Relaxed structures: P63/mmc Ru(10-10) on Fd-3m C(111)

5 cells of Ru(10-10) on 10 of C(111), with [2-42-3] along [2-31]; the film is strained by −0.9% and −4.0% in the plane and +1.7% along its normal. The learned potential PET-MAD placed the film on the substrate, for up to three pairs of terminations. DFT then relaxed up to 6 Å on each side of the interface, with the rest of the substrate held and the rest of the film rigid, and the same atoms of each slab alone.

The interface (C140H10Ru50), relaxed in r2SCAN+rVV10:
200
Lattice="-1.2582 6.5379 0 -7.5494 -4.3586 0 0 0 40.32" pbc="T T F"
H -7.548 -1.453 7.219
H -5.031 -1.453 7.219
H -6.289 0.726 7.219
H -3.773 0.726 7.219
H -1.257 0.726 7.219
H -7.548 2.905 7.219
H -5.031 2.905 7.219
H -2.515 2.905 7.219
H -3.773 5.085 7.219
H -1.257 5.085 7.219
C -6.291 -3.633 8.319
C -7.549 -1.453 8.319
C -5.032 -1.453 8.319
C -2.516 -1.453 8.319
C -6.291 0.726 8.319
C -3.774 0.726 8.319
C -1.258 0.726 8.319
C -5.032 2.905 8.319
C -2.516 2.905 8.319
C -1.258 5.085 8.319
C -7.549 -2.906 8.803
C -6.29 -0.727 8.803
C -3.774 -0.727 8.803
C -7.549 1.452 8.803
C -5.032 1.452 8.803
C -2.516 1.452 8.803
C -6.29 3.632 8.803
C -3.774 3.632 8.803
C -1.258 3.631 8.803
C -2.516 5.811 8.803
C -7.549 -2.906 10.345
C -5.033 -2.906 10.345
C -6.291 -0.727 10.345
C -3.775 -0.727 10.345
C -1.258 -0.727 10.345
C -7.549 1.452 10.345
C -5.033 1.452 10.345
C -2.516 1.452 10.345
C -3.775 3.632 10.345
C -1.258 3.632 10.345
C -6.291 -2.18 10.858
C -3.774 -2.18 10.858
C -7.549 0 10.858
C -5.033 -0.001 10.858
C -2.516 0 10.858
C -6.291 2.179 10.858
C -3.774 2.179 10.858
C -1.258 2.179 10.858
C -2.516 4.358 10.858
C -1.258 6.537 10.858
C -6.291 -2.179 12.395
C -3.775 -2.179 12.395
C -7.549 0 12.395
C -5.033 0 12.395
C -2.517 0 12.395
C 0 0 12.395
C -6.291 2.179 12.395
C -3.775 2.179 12.395
C -1.258 2.179 12.395
C -2.517 4.359 12.395
C -6.291 -3.632 12.909
C -7.549 -1.453 12.909
C -5.033 -1.453 12.909
C -2.517 -1.453 12.909
C -6.291 0.726 12.909
C -3.775 0.726 12.909
C -1.258 0.726 12.909
C -5.033 2.906 12.909
C -2.517 2.906 12.909
C -1.258 5.085 12.909
C -6.291 -3.632 14.45
C -7.549 -1.453 14.45
C -5.033 -1.453 14.45
C -2.517 -1.453 14.45
C -6.291 0.726 14.45
C -3.775 0.726 14.45
C -1.258 0.726 14.45
C -5.033 2.906 14.45
C -2.517 2.906 14.45
C -1.258 5.085 14.45
C -7.549 -2.906 14.964
C -5.033 -2.906 14.964
C -6.291 -0.726 14.964
C -3.775 -0.726 14.964
C -1.258 -0.726 14.964
C -7.549 1.453 14.964
C -5.033 1.453 14.964
C -2.516 1.453 14.964
C -3.775 3.632 14.964
C -1.258 3.632 14.964
C -7.549 -2.906 16.505
C -5.033 -2.906 16.505
C -6.291 -0.726 16.505
C -3.775 -0.726 16.505
C -1.258 -0.726 16.505
C -7.549 1.453 16.505
C -5.033 1.453 16.505
C -2.516 1.453 16.505
C -3.775 3.632 16.505
C -1.258 3.632 16.505
C -6.291 -2.179 17.018
C -3.775 -2.179 17.018
C -7.549 0 17.018
C -5.033 0 17.018
C -2.517 0 17.018
C 0 0 17.018
C -6.291 2.179 17.018
C -3.775 2.179 17.018
C -1.258 2.179 17.018
C -2.517 4.359 17.018
C -7.548 -4.356 18.561
C -6.293 -2.181 18.567
C -7.545 0.001 18.57
C -5.032 -0.001 18.558
C -2.519 0 18.57
C -6.29 2.18 18.562
C -3.771 2.179 18.56
C -1.26 2.183 18.566
C -5.031 4.359 18.558
C -2.523 4.357 18.568
C -5.03 2.907 19.046
C -1.267 5.086 19.045
C -7.552 -1.457 19.075
C -5.029 -1.452 19.061
C -2.523 -1.455 19.089
C -6.281 0.734 19.079
C -3.778 0.721 19.066
C -1.256 0.731 19.064
C -7.552 2.903 19.077
C -2.512 2.908 19.08
C -5.034 -1.452 20.625
C -3.783 0.716 20.625
C -1.248 0.731 20.644
C -5.034 2.908 20.582
C -1.259 5.084 20.592
C -7.548 -1.451 20.665
C -2.53 -1.458 20.709
C -6.284 0.733 20.675
C -7.551 2.894 20.673
C -2.512 2.913 20.676
C -6.273 -0.719 21.091
C -1.265 -0.721 21.12
C -7.567 1.431 21.112
C -2.535 1.443 21.116
C -5.006 1.485 21.105
C -6.288 3.619 21.083
C -3.788 3.603 21.139
C -1.249 3.656 21.122
C -7.533 -2.91 21.151
C -3.801 -0.72 21.157
Ru -3.909 2.153 22.916
Ru -1.038 5.113 22.912
Ru -1.781 0.378 22.955
Ru -6.639 -0.989 23.068
Ru -5.871 3.846 23.077
Ru -4.162 -0.307 23.62
Ru -7.012 -3.354 23.74
Ru -6.224 1.431 23.788
Ru -1.491 2.763 23.84
Ru -3.463 4.509 23.832
Ru -5.597 -1.81 25.297
Ru -7.64 -0.058 25.33
Ru -2.858 1.207 25.318
Ru -4.844 2.955 25.337
Ru -2.069 6.033 25.345
Ru -3.198 -1.178 26.104
Ru -5.243 0.566 26.097
Ru -0.458 1.89 26.095
Ru -7.232 2.333 26.092
Ru -2.468 3.614 26.104
Ru -6.615 -0.954 27.694
Ru -1.831 0.356 27.679
Ru -3.843 2.091 27.687
Ru -5.858 3.843 27.69
Ru -1.074 5.154 27.682
Ru -6.99 -3.349 28.496
Ru -4.222 -0.298 28.496
Ru -6.235 1.445 28.496
Ru -1.454 2.753 28.496
Ru -3.467 4.496 28.496
Ru -5.604 -1.826 30.073
Ru -7.617 -0.082 30.073
Ru -2.836 1.225 30.073
Ru -4.849 2.969 30.073
Ru -2.081 6.02 30.073
Ru -3.212 -1.174 30.869
Ru -5.225 0.57 30.869
Ru -0.444 1.878 30.869
Ru -7.238 2.313 30.869
Ru -2.457 3.621 30.869
Ru -6.611 -0.954 32.404
Ru -1.83 0.354 32.404
Ru -3.843 2.097 32.404
Ru -5.856 3.841 32.404
Ru -1.075 5.148 32.404
Ru -6.988 -3.354 33.133
Ru -4.22 -0.303 33.133
Ru -6.233 1.441 33.133
Ru -1.452 2.748 33.133
Ru -3.465 4.492 33.133

The slab of Fd-3m C(111) alone (C140H10), relaxed in r2SCAN+rVV10:
150
Lattice="-1.2582 6.5379 0 -7.5494 -4.3586 0 0 0 28" pbc="T T F"
H -7.548 -1.453 7.021
H -5.031 -1.453 7.021
H -6.289 0.726 7.021
H -3.773 0.726 7.021
H -1.257 0.726 7.021
H -7.548 2.905 7.021
H -5.031 2.905 7.021
H -2.515 2.905 7.021
H -3.773 5.085 7.021
H -1.257 5.085 7.021
C -6.291 -3.633 8.121
C -7.549 -1.453 8.121
C -5.032 -1.453 8.121
C -2.516 -1.453 8.121
C -6.291 0.726 8.121
C -3.774 0.726 8.121
C -1.258 0.726 8.121
C -5.032 2.905 8.121
C -2.516 2.905 8.121
C -1.258 5.085 8.121
C -7.549 -2.906 8.605
C -6.29 -0.727 8.605
C -3.774 -0.727 8.605
C -7.549 1.452 8.605
C -5.032 1.452 8.605
C -2.516 1.452 8.605
C -6.29 3.632 8.605
C -3.774 3.632 8.605
C -1.258 3.631 8.605
C -2.516 5.811 8.605
C -7.549 -2.906 10.147
C -5.033 -2.906 10.147
C -6.291 -0.727 10.147
C -3.775 -0.727 10.147
C -1.258 -0.727 10.147
C -7.549 1.452 10.147
C -5.033 1.452 10.147
C -2.516 1.452 10.147
C -3.775 3.632 10.147
C -1.258 3.632 10.147
C -6.291 -2.18 10.66
C -3.774 -2.18 10.66
C -7.549 0 10.66
C -5.033 -0.001 10.66
C -2.516 0 10.66
C -6.291 2.179 10.66
C -3.774 2.179 10.66
C -1.258 2.179 10.66
C -2.516 4.358 10.66
C -1.258 6.537 10.66
C -6.291 -2.179 12.197
C -3.775 -2.179 12.197
C -7.549 0 12.197
C -5.033 0 12.197
C -2.517 0 12.197
C 0 0 12.197
C -6.291 2.179 12.197
C -3.775 2.179 12.197
C -1.258 2.179 12.197
C -2.517 4.359 12.197
C -6.291 -3.632 12.711
C -7.549 -1.453 12.711
C -5.033 -1.453 12.711
C -2.517 -1.453 12.711
C -6.291 0.726 12.711
C -3.775 0.726 12.711
C -1.258 0.726 12.711
C -5.033 2.906 12.711
C -2.517 2.906 12.711
C -1.258 5.085 12.711
C -6.291 -3.632 14.252
C -7.549 -1.453 14.252
C -5.033 -1.453 14.252
C -2.517 -1.453 14.252
C -6.291 0.726 14.252
C -3.775 0.726 14.252
C -1.258 0.726 14.252
C -5.033 2.906 14.252
C -2.517 2.906 14.252
C -1.258 5.085 14.252
C -7.549 -2.906 14.766
C -5.033 -2.906 14.766
C -6.291 -0.726 14.766
C -3.775 -0.726 14.766
C -1.258 -0.726 14.766
C -7.549 1.453 14.766
C -5.033 1.453 14.766
C -2.516 1.453 14.766
C -3.775 3.632 14.766
C -1.258 3.632 14.766
C -7.549 -2.906 16.307
C -5.033 -2.906 16.307
C -6.291 -0.726 16.307
C -3.775 -0.726 16.307
C -1.258 -0.726 16.307
C -7.549 1.453 16.307
C -5.033 1.453 16.307
C -2.516 1.453 16.307
C -3.775 3.632 16.307
C -1.258 3.632 16.307
C -6.291 -2.179 16.82
C -3.775 -2.179 16.82
C -7.549 0 16.82
C -5.033 0 16.82
C -2.517 0 16.82
C 0 0 16.82
C -6.291 2.179 16.82
C -3.775 2.179 16.82
C -1.258 2.179 16.82
C -2.517 4.359 16.82
C -6.293 -2.18 18.378
C -7.549 0 18.378
C -5.033 -0.002 18.378
C -2.519 0 18.377
C -8.807 2.178 18.377
C -6.291 2.179 18.377
C -3.773 2.179 18.378
C -1.257 2.176 18.377
C -5.033 4.357 18.379
C -2.517 4.358 18.377
C -7.55 -1.452 18.86
C -5.033 -1.455 18.861
C -2.516 -1.452 18.86
C -6.29 0.727 18.86
C -3.775 0.726 18.862
C -1.258 0.724 18.857
C -7.548 2.905 18.86
C -5.032 2.904 18.861
C -2.513 2.905 18.86
C -1.258 5.085 18.86
C -7.542 -1.455 20.548
C -6.282 0.727 20.548
C -3.768 0.728 20.549
C -1.25 0.724 20.549
C -7.541 2.906 20.547
C -5.027 2.908 20.547
C -2.51 2.904 20.548
C -3.768 5.085 20.547
C -1.251 5.082 20.546
C -5.027 -1.45 20.55
C -7.541 -2.908 20.816
C -6.285 -0.725 20.816
C -3.766 -0.724 20.815
C -7.542 1.452 20.813
C -5.024 1.455 20.815
C -2.507 1.451 20.817
C -6.283 3.635 20.814
C -3.767 3.633 20.814
C -1.25 3.629 20.816
C -2.508 5.809 20.816

The strained slab of P63/mmc Ru(10-10) alone (Ru50), relaxed in r2SCAN+rVV10:
50
Lattice="-1.2582 6.5379 0 -7.5494 -4.3586 0 0 0 24" pbc="T T F"
Ru -6.593 -0.998 6.9
Ru -1.812 0.31 6.9
Ru -3.825 2.053 6.9
Ru -5.838 3.797 6.9
Ru -1.057 5.104 6.9
Ru -6.971 -3.395 7.667
Ru -4.203 -0.344 7.667
Ru -6.216 1.4 7.667
Ru -1.435 2.707 7.667
Ru -3.448 4.45 7.667
Ru -5.587 -1.869 9.213
Ru -7.6 -0.126 9.213
Ru -2.818 1.182 9.213
Ru -4.832 2.925 9.213
Ru -2.064 5.976 9.213
Ru -3.196 -1.216 10.012
Ru -5.209 0.528 10.012
Ru -0.428 1.835 10.012
Ru -7.222 2.271 10.012
Ru -2.441 3.579 10.012
Ru -6.594 -0.997 11.585
Ru -1.812 0.31 11.585
Ru -3.826 2.054 11.585
Ru -5.839 3.797 11.585
Ru -1.058 5.105 11.585
Ru -6.971 -3.394 12.399
Ru -4.203 -0.343 12.399
Ru -6.217 1.4 12.399
Ru -1.435 2.708 12.399
Ru -3.449 4.451 12.399
Ru -5.586 -1.871 13.976
Ru -7.599 -0.127 13.976
Ru -2.818 1.18 13.976
Ru -4.831 2.924 13.976
Ru -2.063 5.975 13.976
Ru -3.194 -1.218 14.773
Ru -5.207 0.525 14.773
Ru -0.425 1.833 14.773
Ru -7.22 2.268 14.773
Ru -2.439 3.576 14.773
Ru -6.592 -0.999 16.307
Ru -1.811 0.309 16.307
Ru -3.824 2.052 16.307
Ru -5.838 3.796 16.307
Ru -1.056 5.103 16.307
Ru -6.97 -3.398 17.036
Ru -4.202 -0.347 17.036
Ru -6.215 1.396 17.036
Ru -1.434 2.704 17.036
Ru -3.447 4.447 17.036
